Relaxed surfaces of V5W5Ti2Cd6 (Pmma)

Miller indices refer to the conventional cell with roughly a = 4.4 Å, b = 4.4 Å, c = 32.0 Å. A slab's termination, or an adsorbate's site, needn't be the most stable one. Unless it was free, the lattice is the bulk crystal's, which may come from another functional.

A (001) slab (12 Cd, 4 Ti, 10 V and 10 W atoms), relaxed in r2SCAN with the first 28 atoms held:
36
Lattice="4.3657 0 0 0 4.3788 0 0 0 44.5403" pbc="T T F"
Ti 0 1.095 11.633
Ti 2.183 3.284 11.611
W 2.183 1.095 13.171
V 0 3.284 13.179
V 0 1.095 14.653
W 2.183 3.284 14.679
V 2.183 1.095 16.237
W 0 3.284 16.229
W 0 1.095 17.757
V 2.183 3.284 17.76
W 2.183 1.095 19.293
V 0 3.284 19.282
V 0 1.095 20.835
W 2.183 3.284 20.825
V 2.183 1.095 22.358
W 0 3.284 22.36
W 0 1.095 23.889
V 2.183 3.284 23.881
W 2.183 1.095 25.439
V 0 3.284 25.465
V 0 1.095 26.938
W 2.183 3.284 26.947
Ti 2.183 1.095 28.507
Ti 0 3.284 28.485
Cd 0 1.095 30.572
Cd 2.183 3.284 30.583
Cd 2.183 1.095 32.745
Cd 0 3.284 32.748
Cd 0 1.095 7.462
Cd 2.183 3.284 7.465
Cd 2.183 1.095 9.592
Cd 0 3.284 9.603
Cd 0 1.095 34.936
Cd 2.183 3.284 34.939
Cd 2.183 1.095 37.258
Cd 0 3.284 37.261

A (113) slab (48 Cd, 16 Ti, 40 V and 40 W atoms), relaxed in r2SCAN with the first 80 atoms held:
144
Lattice="6.1833 0 0 -3.064 33.3226 0 0 0 29.836" pbc="T T F"
Cd 0.738 8.961 11.768
Cd 3.83 8.958 11.768
V -2.335 31.443 11.846
W 0.757 31.446 11.847
Cd -0.803 15.759 12.129
Cd 2.289 15.757 12.129
W -0.794 26.594 12.05
V 2.298 26.597 12.051
W 0.748 21.759 12.258
V 3.839 21.767 12.261
Cd 5.371 6.44 12.648
W 0.729 1.08 12.704
V 3.821 1.105 12.711
Cd 2.28 6.451 12.651
W 2.298 29.541 12.904
V -0.794 29.551 12.907
Cd 0.738 13.207 12.999
Cd 3.83 13.208 12.999
V 0.748 24.703 13.112
W 3.839 24.696 13.11
Ti -0.803 19.83 13.309
Ti 2.289 19.851 13.315
Ti 0.729 4.027 13.558
Ti 3.821 4.006 13.551
W -0.794 32.483 13.757
V 2.298 32.476 13.755
Cd 2.28 10.649 13.867
Cd -0.812 10.65 13.868
V -2.344 27.629 13.959
W 0.748 27.639 13.962
Cd 0.738 17.417 14.219
Cd 3.83 17.406 14.216
W -0.803 22.777 14.163
V 2.289 22.752 14.156
V 2.27 2.09 14.606
W 5.362 2.098 14.608
Cd 0.729 8.098 14.737
Cd 3.821 8.1 14.738
W -2.344 30.585 14.816
V 0.748 30.582 14.815
V -0.803 25.736 15.021
W 2.289 25.734 15.02
Cd -0.812 14.896 15.098
Cd 2.28 14.899 15.099
V 0.738 20.906 15.23
W 3.83 20.898 15.228
Cd 2.27 5.58 15.617
Cd 5.362 5.591 15.62
V 0.72 0.244 15.68
W 3.812 0.22 15.673
W -0.803 28.68 15.874
V 2.289 28.69 15.876
Cd 0.729 12.348 15.969
Cd 3.821 12.346 15.968
W 0.738 23.836 16.079
V 3.83 23.843 16.081
Ti -0.812 18.991 16.285
Ti 2.28 18.97 16.278
Ti 0.72 3.145 16.521
Ti 3.812 3.166 16.527
V -0.803 31.616 16.724
W 2.289 31.623 16.726
Cd -0.821 9.788 16.837
Cd 2.27 9.79 16.837
W -2.353 26.778 16.932
V 0.738 26.768 16.929
V -0.812 21.892 17.125
W 2.28 21.916 17.132
Cd 0.729 16.545 17.185
Cd 3.821 16.556 17.188
W 2.261 1.238 17.578
V 5.353 1.229 17.575
Cd 0.72 7.239 17.707
Cd 3.812 7.237 17.707
V -2.353 29.722 17.785
W 0.738 29.725 17.786
W -0.812 24.873 17.989
V 2.28 24.876 17.99
Cd -0.821 14.038 18.068
Cd 2.27 14.036 18.067
Ti -0.779 21.515 7.592
Ti 2.204 21.507 7.589
Cd 0.728 18.953 8.167
Cd 3.823 18.982 8.159
V 2.081 24.378 8.324
W -0.711 24.472 8.357
Cd -0.812 16.466 8.963
Cd 2.282 16.466 8.957
V -1.072 27.204 9.123
W 2.403 27.42 9.2
V 0.729 22.663 9.316
W 3.815 22.669 9.287
Cd 0.737 13.981 9.868
Cd 3.829 13.985 9.866
V 2.031 30.146 9.981
V 3.813 25.555 10.148
W -0.699 30.396 10.069
W 0.743 25.571 10.15
Ti -0.799 20.683 10.303
Ti 2.293 20.671 10.293
Cd -0.808 11.46 10.728
Cd 2.282 11.458 10.726
V -1.041 33.114 10.834
W 5.448 -0.001 10.928
W -2.347 28.5 10.983
V 0.728 28.494 10.983
Cd 0.746 18.235 11.217
Cd 3.835 18.246 11.212
W 2.287 23.642 11.224
V -0.788 23.65 11.217
V 5.239 2.74 11.733
W 2.348 2.856 11.811
W 0.661 20.141 18.025
V 3.953 20.256 18.103
Cd 5.357 4.75 18.623
Cd 2.263 4.762 18.619
W -2.342 32.676 18.612
V 0.732 32.668 18.619
W 3.744 22.997 18.908
V -0.783 27.825 18.853
W 2.291 27.819 18.853
V 0.986 23.205 19.002
Cd 0.727 11.538 19.11
Cd 3.817 11.536 19.108
Ti 0.716 2.326 19.543
Ti 3.808 2.314 19.533
W -0.798 30.748 19.686
V 2.315 30.764 19.688
W 0.644 25.923 19.767
V -2.086 26.173 19.855
Cd -0.82 9.012 19.97
Cd 2.272 9.015 19.968
V 2.28 0.334 20.52
W 5.377 0.327 20.549
W -2.458 28.899 20.636
V 1.017 29.115 20.713
Cd 0.726 6.531 20.879
Cd 3.821 6.531 20.873
W 0.656 31.847 21.479
V -2.136 31.94 21.512
Cd 2.281 4.043 21.669
Cd 5.37 4.015 21.677
Ti 0.805 1.489 22.247
Ti 3.788 1.481 22.244

A (001) slab (12 Cd, 4 Ti, 10 V and 10 W atoms), relaxed in r2SCAN:
36
Lattice="4.3657 0 0 0 4.3788 0 0 0 44.532" pbc="T T F"
Cd 2.183 1.095 7.368
Cd 0 3.284 7.385
Cd 0 1.095 9.641
Cd 2.183 3.284 9.646
Cd 2.183 1.095 11.759
Cd 0 3.284 11.772
Ti 0 1.095 13.83
Ti 2.183 3.284 13.808
W 2.183 1.095 15.376
V 0 3.284 15.385
V 0 1.095 16.858
W 2.183 3.284 16.883
V 2.183 1.095 18.44
W 0 3.284 18.434
W 0 1.095 19.964
V 2.183 3.284 19.968
W 2.183 1.095 21.499
V 0 3.284 21.488
V 0 1.095 23.044
W 2.183 3.284 23.033
V 2.183 1.095 24.564
W 0 3.284 24.568
W 0 1.095 26.098
V 2.183 3.284 26.092
W 2.183 1.095 27.649
V 0 3.284 27.674
V 0 1.095 29.147
W 2.183 3.284 29.156
Ti 2.183 1.095 30.724
Ti 0 3.284 30.702
Cd 0 1.095 32.76
Cd 2.183 3.284 32.773
Cd 2.183 1.095 34.886
Cd 0 3.284 34.891
Cd 0 1.095 37.147
Cd 2.183 3.284 37.164

A (011) slab (36 Cd, 12 Ti, 30 V and 30 W atoms), relaxed in r2SCAN with the first 51 atoms held:
108
Lattice="4.3788 0 0 0 32.3021 0 0 0 29.2821" pbc="T T F"
W 3.284 0.126 11.65
Cd 3.284 15.939 11.696
V 1.095 30.91 11.857
Cd 1.095 13.753 11.994
V 3.284 29.4 12.063
Cd 3.284 11.596 12.288
W 1.095 27.856 12.273
W 3.284 26.362 12.477
Ti 1.095 9.529 12.57
Ti 1.095 24.817 12.688
V 3.284 7.996 12.779
V 1.095 6.536 12.978
Cd 3.284 22.759 12.968
W 3.284 4.975 13.191
Cd 1.095 20.617 13.261
W 1.095 3.461 13.398
V 3.284 1.949 13.604
Cd 3.284 18.429 13.559
V 1.095 0.411 13.814
Cd 1.095 16.233 13.859
W 3.284 31.202 14.02
Cd 3.284 14.045 14.157
W 1.095 29.688 14.227
Cd 1.095 11.903 14.449
V 3.284 28.126 14.44
V 1.095 26.666 14.639
Ti 3.284 9.846 14.73
Ti 3.284 25.133 14.848
W 1.095 8.3 14.941
W 3.284 6.806 15.145
Cd 1.095 23.066 15.13
V 1.095 5.262 15.355
Cd 3.284 20.91 15.424
V 3.284 3.753 15.561
Cd 1.095 18.723 15.722
W 1.095 2.234 15.768
W 3.284 0.716 15.975
Cd 3.284 16.529 16.021
V 1.095 31.5 16.182
Cd 1.095 14.343 16.32
V 3.284 29.99 16.388
Cd 3.284 12.186 16.614
W 1.095 28.446 16.599
W 3.284 26.952 16.803
Ti 1.095 10.119 16.896
Ti 1.095 25.407 17.014
V 3.284 8.586 17.105
V 1.095 7.126 17.304
Cd 3.284 23.349 17.294
W 3.284 5.565 17.517
Cd 1.095 21.207 17.586
Cd 1.095 13.213 7.693
Cd 3.284 15.382 7.672
Cd 3.284 11.013 7.909
Ti 1.095 8.808 8.299
V 3.284 7.229 8.557
V 1.095 5.902 8.755
W 3.284 4.328 8.966
W 1.095 2.845 9.143
Cd 3.284 17.992 9.17
V 3.284 1.374 9.359
Cd 1.095 15.948 9.564
V 1.095 32.116 9.577
W 3.284 30.635 9.764
Cd 3.284 13.434 9.933
W 1.095 29.157 9.99
Cd 1.095 11.267 10.081
V 3.284 27.581 10.194
Ti 3.284 9.246 10.319
Cd 3.284 20.692 10.42
V 1.095 26.219 10.375
Ti 3.284 24.648 10.544
W 1.095 7.707 10.63
Cd 1.095 22.644 10.677
W 3.284 6.191 10.84
V 1.095 4.653 11.02
V 3.284 3.156 11.233
Cd 1.095 18.574 11.172
W 1.095 1.643 11.454
W 1.095 4.047 17.713
V 3.284 2.541 17.94
Cd 3.284 18.629 18.024
V 1.095 1.026 18.146
W 3.284 31.819 18.331
W 1.095 30.308 18.53
Cd 3.284 14.416 18.731
Cd 1.095 16.452 18.703
V 3.284 28.756 18.752
Cd 1.095 12.375 18.874
Ti 3.284 10.299 19.022
V 1.095 27.295 18.952
W 1.095 8.742 19.179
Ti 3.284 25.739 19.198
W 3.284 7.345 19.406
Cd 1.095 23.68 19.393
V 1.095 5.807 19.616
Cd 3.284 21.089 19.72
V 3.284 4.329 19.83
W 1.095 2.821 20.017
Cd 1.095 19.048 20.096
W 3.284 1.325 20.221
V 1.095 32.127 20.434
V 3.284 30.637 20.627
W 1.095 29.101 20.834
W 3.284 27.694 20.983
Ti 1.095 26.101 21.214
Cd 3.284 23.843 21.481
Cd 1.095 21.681 21.587

A (011) slab (60 Cd, 20 Ti, 50 V and 50 W atoms), relaxed in r2SCAN with the first 51 atoms held:
180
Lattice="4.3788 0 0 0 32.3021 0 0 0 37.9335" pbc="T T F"
W 3.284 0.716 15.975
Cd 3.284 16.529 16.021
V 1.095 31.5 16.182
Cd 1.095 14.343 16.32
V 3.284 29.99 16.388
Cd 3.284 12.186 16.614
W 1.095 28.446 16.599
W 3.284 26.952 16.803
Ti 1.095 10.119 16.896
Ti 1.095 25.407 17.014
V 3.284 8.586 17.105
V 1.095 7.126 17.304
Cd 3.284 23.349 17.294
W 3.284 5.565 17.517
Cd 1.095 21.207 17.586
W 1.095 4.051 17.724
V 3.284 2.54 17.93
Cd 3.284 19.02 17.885
V 1.095 1.001 18.14
Cd 1.095 16.823 18.184
W 3.284 31.792 18.346
Cd 3.284 14.635 18.483
W 1.095 30.278 18.552
Cd 1.095 12.493 18.775
V 3.284 28.716 18.765
V 1.095 27.256 18.964
Ti 3.284 10.436 19.056
Ti 3.284 25.723 19.173
W 1.095 8.89 19.267
W 3.284 7.396 19.47
Cd 1.095 23.656 19.455
V 1.095 5.852 19.681
Cd 3.284 21.5 19.75
V 3.284 4.343 19.887
Cd 1.095 19.313 20.048
W 1.095 2.824 20.094
W 3.284 1.306 20.301
Cd 3.284 17.12 20.347
V 1.095 32.09 20.508
Cd 1.095 14.933 20.645
V 3.284 30.58 20.714
Cd 3.284 12.777 20.939
W 1.095 29.036 20.925
W 3.284 27.543 21.128
Ti 1.095 10.709 21.221
Ti 1.095 25.997 21.339
V 3.284 9.176 21.431
V 1.095 7.716 21.63
Cd 3.284 23.94 21.62
W 3.284 6.155 21.843
Cd 1.095 21.797 21.912
Cd 3.284 15.44 7.655
Cd 1.095 13.347 7.819
Cd 3.284 11.154 8.058
Ti 1.095 8.908 8.41
V 3.284 7.285 8.62
V 1.095 5.952 8.812
Cd 3.284 18.121 8.933
W 3.284 4.377 9.012
W 1.095 2.89 9.182
V 3.284 1.419 9.392
Cd 1.095 16.138 9.557
V 1.095 32.178 9.596
Cd 3.284 21.032 9.838
W 3.284 30.707 9.776
W 1.095 29.237 9.993
Cd 3.284 13.654 10.059
Cd 1.095 11.415 10.185
V 3.284 27.679 10.19
Cd 1.095 22.872 10.303
Ti 3.284 24.826 10.343
V 1.095 26.344 10.323
Ti 3.284 9.312 10.394
W 1.095 7.741 10.69
Cd 1.095 19.051 10.7
W 3.284 6.225 10.892
V 1.095 4.687 11.067
V 3.284 3.188 11.275
W 1.095 1.676 11.49
W 3.284 0.16 11.694
Cd 3.284 16.302 11.688
V 1.095 30.941 11.883
Cd 1.095 14.057 12.052
V 3.284 29.442 12.071
Cd 3.284 11.692 12.321
W 1.095 27.906 12.293
Ti 1.095 24.838 12.522
W 3.284 26.383 12.46
Ti 1.095 9.585 12.602
Cd 3.284 22.934 12.664
V 3.284 8.026 12.818
Cd 1.095 20.955 12.887
V 1.095 6.553 13.025
Cd 3.284 18.852 13.076
W 3.284 4.991 13.24
W 1.095 3.48 13.439
V 3.284 1.967 13.637
V 1.095 0.421 13.841
Cd 1.095 16.558 13.801
W 3.284 31.208 14.044
Cd 3.284 14.204 14.145
W 1.095 29.698 14.252
Cd 1.095 11.984 14.447
V 3.284 28.127 14.448
V 1.095 26.646 14.628
Ti 3.284 9.879 14.726
Ti 3.284 25.134 14.829
W 1.095 8.315 14.955
Cd 1.095 23.138 15.026
W 3.284 6.821 15.166
Cd 3.284 21.027 15.225
V 1.095 5.276 15.374
V 3.284 3.755 15.581
Cd 1.095 18.887 15.558
W 1.095 2.236 15.784
W 1.095 4.643 22.031
V 3.284 3.131 22.237
Cd 3.284 19.461 22.321
V 1.095 1.59 22.446
W 3.284 0.077 22.647
Cd 1.095 17.243 22.71
W 1.095 30.867 22.853
Cd 3.284 15.085 22.967
V 3.284 29.307 23.066
Cd 1.095 12.999 23.195
V 1.095 27.843 23.266
Ti 3.284 11.032 23.388
Ti 3.284 26.28 23.504
W 1.095 9.507 23.609
W 3.284 7.999 23.786
Cd 1.095 24.137 23.792
V 1.095 6.441 23.98
Cd 3.284 21.864 24.101
V 3.284 4.925 24.181
W 1.095 3.401 24.379
W 3.284 1.893 24.583
Cd 1.095 19.578 24.593
V 1.095 0.376 24.79
Cd 3.284 17.276 25.049
V 3.284 31.165 24.99
W 1.095 29.62 25.195
Cd 1.095 15.22 25.358
W 3.284 28.123 25.398
Cd 3.284 13.176 25.493
Ti 1.095 26.544 25.606
Ti 1.095 11.271 25.694
V 3.284 9.735 25.792
Cd 3.284 24.345 25.932
V 1.095 8.258 25.955
W 3.284 6.697 26.126
Cd 1.095 22.095 26.222
W 1.095 5.186 26.331
V 3.284 3.683 26.555
V 1.095 2.172 26.756
Cd 3.284 19.518 26.843
W 3.284 0.665 26.937
W 1.095 31.457 27.135
V 3.284 29.907 27.348
V 1.095 28.441 27.53
Cd 1.095 17.347 27.661
Ti 3.284 26.854 27.752
W 1.095 9.816 27.909
Ti 3.284 11.334 27.877
Cd 1.095 13.305 27.9
Cd 3.284 15.268 27.868
Cd 1.095 24.746 27.948
W 3.284 8.414 28.068
V 1.095 6.887 28.271
Cd 3.284 22.116 28.346
V 3.284 5.439 28.45
W 1.095 3.94 28.64
W 3.284 2.447 28.843
Cd 1.095 20.077 28.825
V 1.095 0.952 29.047
V 3.284 31.764 29.233
W 1.095 30.222 29.429
W 3.284 28.811 29.556
Ti 1.095 27.206 29.757
Cd 3.284 24.943 30.016
Cd 1.095 22.791 30.173

A (101) slab (36 Cd, 12 Ti, 30 V and 30 W atoms), relaxed in r2SCAN with the first 51 atoms held:
108
Lattice="4.3657 0 0 0 32.3039 0 0 0 29.3247" pbc="T T F"
Cd 2.183 18.102 11.708
W 0 2.459 11.778
W 2.183 3.995 11.988
Cd 0 20.256 12.003
V 0 5.48 12.191
Ti 2.183 22.302 12.283
Ti 2.183 7.035 12.404
V 0 23.856 12.495
Cd 0 9.08 12.684
W 2.183 25.341 12.699
W 0 26.877 12.909
Cd 2.183 11.234 12.978
V 2.183 28.394 13.116
Cd 0 13.423 13.278
V 0 29.902 13.323
W 2.183 31.431 13.532
Cd 2.183 15.618 13.578
W 0 0.648 13.74
V 2.183 2.155 13.946
Cd 0 17.803 13.877
V 0 3.724 14.161
Cd 2.183 19.948 14.171
W 2.183 5.192 14.362
Ti 0 22.027 14.455
Ti 0 6.716 14.57
W 2.183 23.55 14.664
Cd 2.183 8.795 14.855
V 0 25.019 14.864
Cd 0 10.94 15.148
V 2.183 26.588 15.079
W 0 28.095 15.285
Cd 2.183 13.125 15.447
W 2.183 29.616 15.493
Cd 0 15.32 15.747
V 0 31.144 15.702
V 2.183 0.348 15.909
Cd 2.183 17.509 16.047
W 0 1.865 16.116
W 2.183 3.402 16.326
Cd 0 19.662 16.341
V 0 4.887 16.53
Ti 2.183 21.708 16.621
Ti 2.183 6.441 16.742
V 0 23.262 16.834
Cd 0 8.487 17.022
W 2.183 24.747 17.037
W 0 26.284 17.247
Cd 2.183 10.64 17.317
V 2.183 27.801 17.455
Cd 0 12.83 17.616
V 0 29.309 17.661
Cd 2.183 18.564 7.659
Cd 0 20.72 7.794
Ti 2.183 22.976 8.047
V 0 24.617 8.333
W 2.183 25.988 8.453
W 0 27.52 8.664
V 2.183 29.018 8.849
V 0 30.501 9.06
Cd 2.183 15.956 9.184
W 2.183 32.021 9.286
W 0 1.218 9.469
Cd 0 17.998 9.56
V 2.183 2.678 9.687
V 0 4.285 9.895
Cd 2.183 20.557 9.884
W 2.183 5.647 10.064
Ti 0 22.619 10.066
Ti 0 7.167 10.292
W 2.183 24.165 10.344
Cd 2.183 9.27 10.406
V 0 25.658 10.533
Cd 0 11.32 10.576
Cd 2.183 13.367 10.601
V 2.183 27.2 10.738
W 0 28.704 10.966
W 2.183 30.219 11.171
Cd 0 15.535 11.268
V 0 31.748 11.356
V 2.183 0.938 11.569
W 2.183 30.832 17.851
W 0 0.043 18.058
Cd 2.183 15.411 18.112
V 2.183 1.548 18.284
V 0 3.091 18.496
Cd 2.183 19.521 18.637
W 2.183 4.587 18.69
Ti 0 21.553 18.735
Cd 0 17.534 18.829
Ti 0 6.119 18.978
W 2.183 23.078 18.952
V 0 24.449 19.125
Cd 2.183 8.148 19.239
V 2.183 26.062 19.333
Cd 0 10.327 19.385
W 0 27.529 19.547
W 2.183 29.028 19.734
Cd 2.183 12.815 19.76
V 0 30.547 19.961
Cd 0 14.868 20.162
V 2.183 32.037 20.176
W 0 1.217 20.366
W 2.183 2.753 20.575
V 0 4.122 20.713
Ti 2.183 5.693 21.051
Cd 0 7.887 21.407
Cd 2.183 10.079 21.643
Cd 0 12.254 21.664

A (101) slab (60 Cd, 20 Ti, 50 V and 50 W atoms), relaxed in r2SCAN with the first 51 atoms held:
180
Lattice="4.3657 0 0 0 32.3039 0 0 0 38.0014" pbc="T T F"
Cd 2.183 17.509 16.047
W 0 1.865 16.116
W 2.183 3.402 16.326
Cd 0 19.662 16.341
V 0 4.887 16.53
Ti 2.183 21.708 16.621
Ti 2.183 6.441 16.742
V 0 23.262 16.834
Cd 0 8.487 17.022
W 2.183 24.747 17.037
W 0 26.284 17.247
Cd 2.183 10.64 17.317
V 2.183 27.801 17.455
Cd 0 12.83 17.616
V 0 29.309 17.661
Cd 2.183 15.024 17.917
W 2.183 30.837 17.87
W 0 0.055 18.078
Cd 0 17.21 18.216
V 2.183 1.561 18.284
V 0 3.13 18.499
Cd 2.183 19.354 18.509
W 2.183 4.599 18.7
Ti 0 21.433 18.793
Ti 0 6.123 18.909
W 2.183 22.957 19.002
Cd 2.183 8.201 19.193
V 0 24.425 19.203
V 2.183 25.994 19.417
Cd 0 10.346 19.486
W 0 27.501 19.624
Cd 2.183 12.531 19.785
W 2.183 29.022 19.832
V 0 30.551 20.041
Cd 0 14.726 20.086
V 2.183 32.059 20.247
Cd 2.183 16.915 20.385
W 0 1.272 20.455
W 2.183 2.808 20.665
Cd 0 19.069 20.68
V 0 4.293 20.868
Ti 2.183 21.115 20.96
Ti 2.183 5.848 21.081
V 0 22.669 21.172
Cd 0 7.893 21.361
W 2.183 24.154 21.375
W 0 25.69 21.586
Cd 2.183 10.047 21.655
V 2.183 27.207 21.793
Cd 0 12.236 21.955
V 0 28.715 21.999
Cd 2.183 18.465 7.733
Cd 0 20.621 7.925
Ti 2.183 22.869 8.176
V 0 24.549 8.422
W 2.183 25.928 8.518
W 0 27.462 8.714
V 2.183 28.966 8.891
Cd 2.183 15.778 9.085
V 0 30.442 9.091
W 2.183 31.955 9.313
W 0 1.146 9.497
Cd 0 17.825 9.598
V 2.183 2.59 9.705
V 0 4.166 9.893
W 2.183 5.522 9.995
Cd 2.183 9.017 10.02
Cd 2.183 20.407 9.988
Ti 0 7.019 10.096
Cd 0 10.985 10.071
Ti 0 22.538 10.176
Cd 2.183 13.063 10.285
W 2.183 24.125 10.422
V 0 25.624 10.595
V 2.183 27.166 10.787
W 0 28.669 11.011
Cd 0 15.228 11.09
W 2.183 30.182 11.215
V 0 31.705 11.396
V 2.183 0.896 11.604
Cd 2.183 17.787 11.728
W 0 2.409 11.814
W 2.183 3.945 12.008
Cd 0 20.058 12.024
V 0 5.459 12.163
Ti 2.183 7.003 12.233
Ti 2.183 22.241 12.33
Cd 0 8.894 12.46
V 0 23.846 12.55
Cd 2.183 10.925 12.585
W 2.183 25.334 12.758
Cd 0 12.985 12.895
W 0 26.863 12.961
V 2.183 28.382 13.162
Cd 2.183 15.281 13.354
V 0 29.892 13.365
W 2.183 31.421 13.572
W 0 0.633 13.773
Cd 0 17.57 13.856
V 2.183 2.147 13.977
V 0 3.735 14.169
Cd 2.183 19.833 14.16
W 2.183 5.22 14.348
Ti 0 21.992 14.437
Ti 0 6.719 14.564
W 2.183 23.535 14.684
Cd 2.183 8.705 14.753
V 0 25.011 14.89
Cd 0 10.799 14.99
V 2.183 26.581 15.101
Cd 2.183 12.954 15.244
W 0 28.092 15.31
W 2.183 29.611 15.514
Cd 0 15.169 15.64
V 0 31.14 15.719
V 2.183 0.347 15.924
W 2.183 30.251 22.192
Cd 2.183 14.584 22.415
W 0 31.771 22.396
V 2.183 0.979 22.606
Cd 0 16.725 22.745
V 0 2.549 22.819
W 2.183 4.025 23.023
Cd 2.183 18.831 22.954
Ti 0 20.837 23.155
Ti 0 5.562 23.251
W 2.183 22.339 23.353
Cd 2.183 7.685 23.529
V 0 23.824 23.532
V 2.183 25.411 23.728
Cd 0 9.913 23.832
W 0 26.925 23.935
W 2.183 28.443 24.138
Cd 2.183 12.249 24.175
V 0 29.973 24.344
V 2.183 31.488 24.546
W 0 0.704 24.747
Cd 0 14.539 24.881
W 2.183 2.236 24.959
Cd 2.183 16.646 25.105
V 0 3.729 25.172
Cd 0 18.643 25.299
Ti 2.183 5.31 25.39
Ti 2.183 20.556 25.463
V 0 22.101 25.54
Cd 0 7.403 25.661
W 2.183 23.613 25.694
Cd 2.183 9.745 25.926
W 0 25.15 25.891
V 2.183 26.663 26.104
Cd 0 12.003 26.304
V 0 28.159 26.312
W 2.183 29.684 26.492
W 0 31.199 26.695
V 2.183 0.4 26.921
V 0 1.944 27.123
W 2.183 3.443 27.31
Cd 2.183 14.687 27.26
Ti 0 5.011 27.588
Ti 0 20.522 27.613
Cd 2.183 18.553 27.678
W 2.183 22.028 27.698
Cd 2.183 7.12 27.814
V 0 23.389 27.811
Cd 0 9.361 27.94
V 2.183 24.965 27.999
Cd 0 16.688 28.128
W 0 26.413 28.208
Cd 2.183 11.797 28.443
W 2.183 27.908 28.394
V 0 29.42 28.615
V 2.183 30.901 28.815
W 0 0.088 28.998
Cd 0 13.793 29.084
W 2.183 1.625 29.201
V 0 2.998 29.321
Ti 2.183 4.625 29.616
Cd 0 6.849 29.945
Cd 2.183 9.022 30.214
Cd 0 11.118 30.369

A (203) slab (60 Cd, 20 Ti, 50 V and 50 W atoms), relaxed in r2SCAN with the first 84 atoms held:
180
Lattice="4.3657 0 0 0 65.3455 0 0 0 28.4204" pbc="T T F"
Cd 0 17.822 11.659
Cd 2.183 50.497 11.66
V 0 29.932 11.909
W 2.183 62.614 11.911
Cd 2.183 8.769 12.037
Cd 0 41.43 12.034
Cd 2.183 19.943 12.095
Cd 0 52.627 12.097
W 2.183 31.443 12.22
V 0 64.126 12.222
V 2.183 0.271 12.528
Cd 0 10.889 12.472
Ti 0 21.998 12.516
W 0 32.947 12.528
Cd 2.183 43.56 12.471
Ti 2.183 54.649 12.512
W 0 1.771 12.835
W 2.183 23.505 12.826
V 2.183 34.436 12.834
V 0 56.186 12.827
Cd 2.183 13.05 12.915
Cd 0 45.724 12.915
W 2.183 3.29 13.147
V 0 24.957 13.123
W 2.183 57.654 13.129
V 0 35.988 13.152
V 0 4.758 13.448
Cd 0 15.22 13.36
V 2.183 26.508 13.442
Cd 2.183 47.894 13.361
W 0 59.173 13.44
W 2.183 37.44 13.45
W 0 27.997 13.748
V 2.183 60.673 13.748
Ti 2.183 6.295 13.764
Cd 2.183 17.384 13.805
Ti 0 38.946 13.759
Cd 0 50.055 13.804
W 2.183 29.501 14.056
V 0 62.164 14.054
Cd 0 8.318 14.179
Cd 0 19.514 14.242
Cd 2.183 41.002 14.181
Cd 2.183 52.175 14.239
V 0 31.013 14.366
W 2.183 63.675 14.364
Cd 2.183 10.447 14.616
Cd 0 43.122 14.616
Ti 2.183 21.536 14.657
V 2.183 32.504 14.672
Ti 0 54.231 14.661
W 0 65.179 14.673
V 2.183 1.324 14.979
V 0 23.073 14.972
W 0 34.004 14.98
W 2.183 55.737 14.97
Cd 0 12.611 15.06
Cd 2.183 45.282 15.06
V 0 2.875 15.297
W 2.183 24.541 15.273
W 2.183 35.522 15.292
V 0 57.189 15.268
Cd 2.183 14.781 15.505
Cd 0 47.453 15.505
W 2.183 4.327 15.595
W 0 26.06 15.585
V 0 36.991 15.593
V 2.183 58.74 15.586
Ti 0 5.833 15.904
Cd 0 16.942 15.949
V 2.183 27.56 15.893
Ti 2.183 38.528 15.909
Cd 2.183 49.617 15.949
W 0 60.23 15.892
V 0 29.051 16.199
W 2.183 61.734 16.201
Cd 2.183 7.889 16.326
Cd 0 40.55 16.324
Cd 2.183 19.062 16.384
Cd 0 51.746 16.386
W 2.183 30.563 16.509
V 0 63.245 16.511
Cd 0 10.009 16.761
Cd 2.183 42.68 16.761
Cd 0 18.635 7.635
Cd 2.183 51.258 7.622
Cd 2.183 20.76 7.89
Cd 0 53.397 7.902
Ti 2.183 55.607 8.326
Ti 0 22.987 8.375
W 2.183 24.545 8.645
V 0 57.227 8.725
V 0 25.881 8.934
W 2.183 58.584 8.935
Cd 2.183 48.5 9.027
Cd 0 15.846 9.061
W 0 60.101 9.243
V 2.183 27.451 9.267
Cd 2.183 17.919 9.462
W 0 28.905 9.539
Cd 0 50.577 9.463
V 2.183 61.584 9.52
W 2.183 30.384 9.848
V 0 63.045 9.833
Cd 0 20.412 10.015
Cd 2.183 53.059 10.001
V 0 31.889 10.139
W 2.183 64.547 10.163
Ti 2.183 22.441 10.319
Ti 0 55.11 10.319
W 0 0.683 10.448
V 2.183 33.359 10.427
Cd 0 13.319 10.731
V 0 23.974 10.704
Cd 2.183 45.998 10.741
W 2.183 56.634 10.701
V 2.183 2.132 10.762
W 0 34.83 10.754
W 2.183 25.451 11.013
V 0 58.111 10.993
V 0 3.715 11.077
Cd 2.183 15.425 11.112
W 2.183 36.344 11.064
Cd 0 48.099 11.106
W 2.183 5.062 11.332
W 0 26.964 11.313
V 2.183 59.633 11.297
V 0 37.69 11.399
V 2.183 28.466 11.611
Ti 2.183 39.288 11.627
W 0 61.12 11.621
Ti 0 6.572 11.686
Ti 0 21.26 16.735
W 0 32.057 16.8
Ti 2.183 53.889 16.793
V 2.183 64.711 16.81
V 0 55.487 17.021
W 0 0.868 17.107
W 2.183 22.769 17.088
V 2.183 33.543 17.123
Cd 2.183 12.406 17.308
V 0 24.116 17.344
Cd 0 45.077 17.314
W 2.183 2.38 17.407
V 0 35.066 17.427
W 2.183 56.833 17.356
V 0 3.857 17.716
Cd 0 14.513 17.69
V 2.183 25.7 17.658
W 2.183 36.543 17.719
Cd 2.183 47.179 17.68
W 0 58.347 17.666
W 0 27.148 17.972
V 2.183 59.817 17.993
Ti 2.183 5.39 18.101
Ti 0 38.067 18.101
W 2.183 28.63 18.258
V 0 61.288 18.281
Cd 0 7.419 18.405
Cd 2.183 40.117 18.419
V 0 30.132 18.587
W 2.183 62.793 18.572
V 2.183 31.593 18.9
W 0 64.272 18.881
Cd 2.183 9.912 18.959
Cd 0 42.6 18.958
V 2.183 0.38 19.153
W 0 33.076 19.178
Cd 0 11.985 19.36
Cd 2.183 44.677 19.393
V 0 1.95 19.487
W 2.183 34.593 19.486
V 0 35.95 19.696
W 2.183 3.287 19.776
Ti 0 4.844 20.045
Ti 2.183 37.57 20.094
Cd 2.183 7.071 20.531
Cd 0 39.78 20.518
Cd 0 9.197 20.785
Cd 2.183 41.918 20.799
